Relaxed crystal structures

Ra2BiNbO6 (R-3), relaxed in r2SCAN:
{"group": "R-3", "cell": {"a": 6.139, "c": 15.001}, "sites": [["Ra", "6c", 0, 0, 0.2501], ["Bi", "3a", 0, 0, 0], ["Nb", "3b", 0, 0, 0.5], ["O", "18f", 0.2009, 0.3604, 0.0898]]}

BiNbO4 (I41/a), relaxed in r2SCAN:
{"group": "I4_1/a", "origin": 2, "cell": {"a": 5.321, "c": 11.345}, "sites": [["Bi", "4b", 0, 0.25, 0.625], ["Nb", "4a", 0, 0.25, 0.125], ["O", "16f", 0.1706, 0.0058, 0.2128]]}
